Relaxed point defects in Sc2Ti3C4 (C2/m)

Each is one defect in a periodic cell, named by the atoms that it adds and removes. Nearby atoms may have rearranged, and its site needn't be the most stable one. Unless it was free, the lattice is the bulk crystal's, which may come from another functional.

One interstitial H atom (C20HSc10Ti15, net moment 1.9 μB), relaxed in r2SCAN with the lattice free:
46
Lattice="-3.7229 0 6.8693 -5.1796 -7.8001 0.0028 5.1796 -7.8001 -0.0028" pbc="T T T"
Sc -1.512 -10.926 0.734
Sc 3.654 -9.357 0.749
Sc -1.512 -7.788 0.734
Sc 3.671 -6.217 0.737
Sc -1.508 -4.696 0.739
C 2.269 -10.916 1.426
C -2.919 -9.357 1.426
C 2.269 -7.797 1.426
C -2.923 -6.241 1.431
C 2.256 -4.673 1.428
Ti -4.198 -10.916 2.223
Ti 0.98 -9.357 2.201
Ti -4.198 -7.798 2.223
Ti 0.969 -6.23 2.185
Ti -4.21 -4.683 2.188
C -0.453 -10.912 2.758
C -5.628 -9.357 2.765
C -0.453 -7.801 2.758
C -5.634 -6.239 2.771
C -0.454 -4.674 2.768
Ti -1.883 -12.481 3.42
Ti -1.883 -9.357 3.42
Ti 3.297 -7.79 3.417
Ti -1.883 -6.233 3.42
Ti -1.883 -3.123 3.42
C -3.312 -10.912 4.083
C 1.862 -9.357 4.075
C -3.312 -7.801 4.083
C 1.868 -6.239 4.069
C -3.311 -4.674 4.072
Ti 0.432 -10.916 4.617
Ti -4.745 -9.357 4.64
Ti 0.432 -7.798 4.617
Ti -4.735 -6.23 4.655
Ti 0.445 -4.683 4.652
C -6.034 -10.916 5.414
C -0.846 -9.357 5.414
C -6.034 -7.797 5.414
C -0.843 -6.241 5.409
C -6.022 -4.673 5.412
Sc -2.257 -14.017 6.101
Sc -2.254 -10.926 6.106
Sc -7.419 -9.357 6.091
Sc -2.254 -7.788 6.106
Sc -2.257 -4.696 6.101
H -3.744 -9.357 6.855
